Relaxed surfaces of WO5Au4 (I4)

Miller indices refer to the conventional cell with roughly a = 8.9 Å, c = 3.9 Å. A slab's termination, or an adsorbate's site, needn't be the most stable one. Unless it was free, the lattice is the bulk crystal's, which may come from another functional.

A (211) slab (16 Au, 20 O and 4 W atoms), relaxed in r2SCAN+U with the first 15 atoms held:
40
Lattice="6.5614 0 0 -1.7424 8.3966 0 0 0 25.7005" pbc="T T F"
O 0.137 3.724 10.971
Au 2.699 0.219 11.09
Au 3.257 6.403 11.285
W 5.481 2.308 11.416
O 4.133 1.173 12.177
O 0.146 1.714 12.769
O 4.848 3.661 12.932
O 2.962 5.665 13.16
Au -1.323 8.16 13.285
Au 0.977 5.948 13.479
O -1.025 6.206 13.752
Au 1.537 2.701 13.871
Au 3.837 0.488 14.066
W 4.32 4.79 14.197
O 2.971 3.655 14.957
O -1.297 7.033 7.349
Au -0.002 5.452 7.611
O 5.188 0.669 7.689
Au 3.266 0.946 7.964
Au 1.317 3.264 7.976
O 1.289 1.145 8.088
Au 2.417 5.513 8.586
W 4.796 8.266 8.551
O 3.591 7.019 9.439
O -0.437 7.629 10.019
O 6.047 1.166 10.176
O 4.111 3.099 10.492
Au -0.206 5.689 10.516
Au 2.162 3.402 10.783
O 5.546 4.133 15.532
O 3.82 6.005 15.801
Au 5.701 2.156 15.878
O 3.504 0 16.056
Au 1.493 0.077 16.227
O 6.044 0.229 16.194
Au 0.326 5.217 16.565
Au 1.615 2.785 16.691
W 3.082 7.163 16.948
O 1.656 6.208 17.591
O 3.932 7.262 18.426

A (210) slab (24 Au, 30 O and 6 W atoms), relaxed in r2SCAN+U:
60
Lattice="3.9043 0 0 0 19.8095 0 0 0 27.4546" pbc="T T F"
O 0.54 16.404 7.688
Au 2.767 18.118 7.953
O 2.401 10.089 8.581
Au 0.825 19.742 8.552
Au 1.478 11.843 8.906
O 2.614 1.19 9.031
W 0.383 15.531 9.205
O 0.565 13.659 9.271
O 2.474 15.455 9.267
Au 1.551 8.428 9.481
O 2.626 3.867 9.995
Au 3.481 10.166 10.355
Au 3.625 5.507 10.455
W 2.416 2.169 10.576
O 0.582 16.747 10.607
O 0.623 2.114 10.654
O 0.782 7.153 10.958
Au 3.535 18.539 11.042
Au 3.685 13.324 11.173
O 2.593 0.397 11.599
O 0.698 9.683 12.053
Au 1.604 16.159 12.264
O 2.643 2.792 12.487
Au 1.723 11.35 12.542
W 0.979 7.894 12.716
O 2.756 7.9 12.722
Au 1.701 4.477 13.021
O 2.757 13.05 12.956
Au 1.65 19.713 13.312
O 0.753 6.213 13.576
O 2.705 15.579 13.845
Au 3.602 2.078 14.109
Au 3.654 17.314 14.401
O 0.805 8.741 14.466
O 0.804 13.891 14.699
W 2.932 13.898 14.706
Au 3.675 10.441 14.879
O 0.691 18.999 14.934
Au 3.556 5.633 15.158
O 2.65 12.108 15.369
O 0.641 1.585 15.823
Au 1.733 8.467 16.249
Au 1.582 3.252 16.38
O 2.734 14.638 16.464
O 2.534 5.045 16.815
W 0.464 19.623 16.846
O 2.575 19.677 16.768
Au 1.673 16.285 16.966
Au 1.529 11.625 17.066
O 0.673 17.924 17.427
Au 3.503 13.363 17.941
O 0.522 6.336 18.155
W 2.335 6.26 18.217
O 2.517 8.132 18.151
O 0.662 0.791 18.391
Au 3.43 9.948 18.516
O 0.449 11.702 18.841
Au 2.777 2.049 18.87
Au 0.815 3.674 19.469
O 2.492 5.387 19.734

A (101) slab (24 Au, 30 O and 6 W atoms), relaxed in r2SCAN+U with the first 22 atoms held:
60
Lattice="8.8591 0 0 0 9.6813 0 0 0 25.4581" pbc="T T F"
Au 1.273 4.07 10.943
Au 5.703 8.911 10.943
O 0 0.748 11.266
O 4.43 5.588 11.266
Au 5.688 2.334 11.708
Au 1.259 7.174 11.708
O 8.852 3.298 12.325
O 4.423 8.139 12.325
Au 3.171 0.003 12.735
Au 7.601 4.844 12.735
W 0 1.464 12.892
W 4.43 6.305 12.892
O 6.952 1.547 13.097
O 1.907 1.56 13.092
O 2.523 6.388 13.097
O 6.336 6.4 13.092
Au 3.156 3.108 13.5
Au 7.586 7.948 13.5
O 4.436 4.649 13.863
O 0.007 9.49 13.863
Au 5.703 0.804 14.515
Au 1.273 5.645 14.515
O 0.035 8.143 7.981
O 4.899 3.395 8.101
O 0.31 1.171 8.172
Au 1.421 2.761 8.497
Au 0.869 6.059 8.572
O 4.155 6.167 8.638
Au 5.983 1.729 8.713
Au 8 3.865 8.87
O 2.409 4.427 9.176
Au 3.083 7.76 9.156
W 8.846 9.386 9.209
O 6.947 0.054 9.423
W 4.496 4.572 9.393
O 1.956 9.382 9.597
O 6.322 4.905 9.653
Au 3.124 1.295 10.106
Au 7.407 6.505 10.171
O 4.117 3.043 10.619
O 8.679 8.005 10.604
O 8.819 2.403 14.809
O 4.404 7.127 14.795
Au 5.84 4.252 15.303
Au 1.254 8.859 15.378
O 4.377 0.056 15.895
O 0.083 5.061 16.054
Au 3.036 1.497 16.357
W 8.85 3.107 16.409
Au 7.585 6.615 16.378
W 4.334 7.753 16.428
O 2.583 8.147 16.73
O 1.866 3.139 16.848
O 6.203 8.123 16.845
O 7.078 3.652 16.853
Au 7.34 0.096 17.127
Au 3.213 4.65 17.141
Au 5.341 2.36 17.233
O 8.569 1.655 17.447
O 4.366 6.268 17.463

A (201) slab (32 Au, 40 O and 8 W atoms), relaxed in r2SCAN+U with the first 40 atoms held:
80
Lattice="8.8591 0 0 0 11.8092 0 0 0 27.7507" pbc="T T F"
O 4.423 6.079 11.594
W 0 9.409 11.632
Au 7.601 1.742 11.704
Au 5.703 7.658 11.714
O 4.43 3.388 11.763
O 1.907 9.267 11.802
O 6.952 9.257 11.793
Au 7.586 4.933 11.914
Au 5.688 10.848 11.924
O 4.436 0.636 12.001
W 4.43 2.213 13.096
O 8.852 10.693 13.058
Au 1.273 0.463 13.179
Au 3.171 6.356 13.169
O 0 8.002 13.228
O 2.523 2.062 13.257
O 6.336 2.072 13.266
Au 1.259 3.653 13.388
Au 3.156 9.546 13.379
O 0.007 5.25 13.466
O 4.423 3.497 14.523
Au 5.703 5.076 14.643
W 0 6.827 14.56
Au 7.601 10.97 14.633
O 4.43 0.806 14.692
O 1.907 6.686 14.731
O 6.952 6.676 14.722
Au 7.586 2.351 14.843
Au 5.688 8.267 14.853
O 4.436 9.864 14.93
O 8.852 8.111 15.987
W 4.43 11.441 16.025
Au 3.171 3.775 16.098
Au 1.273 9.69 16.108
O 0 5.42 16.157
O 2.523 11.289 16.186
O 6.336 11.3 16.195
Au 1.259 1.071 16.317
Au 3.156 6.965 16.308
O 0.007 2.669 16.395
O 0.018 11.013 7.332
O 8.608 1.899 8.055
W 0.068 0.184 8.723
O 4.551 5.901 8.753
Au 4.829 7.946 8.839
O 1.921 0.216 8.882
O 6.906 0.102 9.016
Au 5.598 1.599 9.125
O 4.426 3.207 9.132
Au 7.634 3.291 9.136
Au 5.494 10.407 9.077
W 4.453 4.742 10.081
O 8.849 10.578 10.246
O 6.445 4.597 10.275
O 2.523 4.723 10.261
Au 3.394 9.528 10.321
Au 3.133 0.503 10.399
Au 1.388 3.04 10.424
Au 1.259 6.292 10.528
O 0.324 1.359 10.592
O 0.083 7.873 10.651
O 4.497 0.917 17.349
W 0.036 4.308 17.498
Au 5.69 2.479 17.631
Au 7.569 8.174 17.631
O 4.415 10.026 17.567
O 1.827 3.706 17.724
O 4.566 7.235 17.714
Au 7.911 10.97 17.673
Au 5.867 5.725 17.82
O 7.059 3.996 17.917
Au 3.589 4.73 18.632
O 0.3 5.411 18.906
Au 0.962 0.408 18.996
W 4.606 9.064 19.049
Au 0.995 9.576 18.953
Au 1.692 6.825 19.178
O 6.334 8.412 19.193
O 2.914 8.347 19.549
O 4.669 10.226 20.302
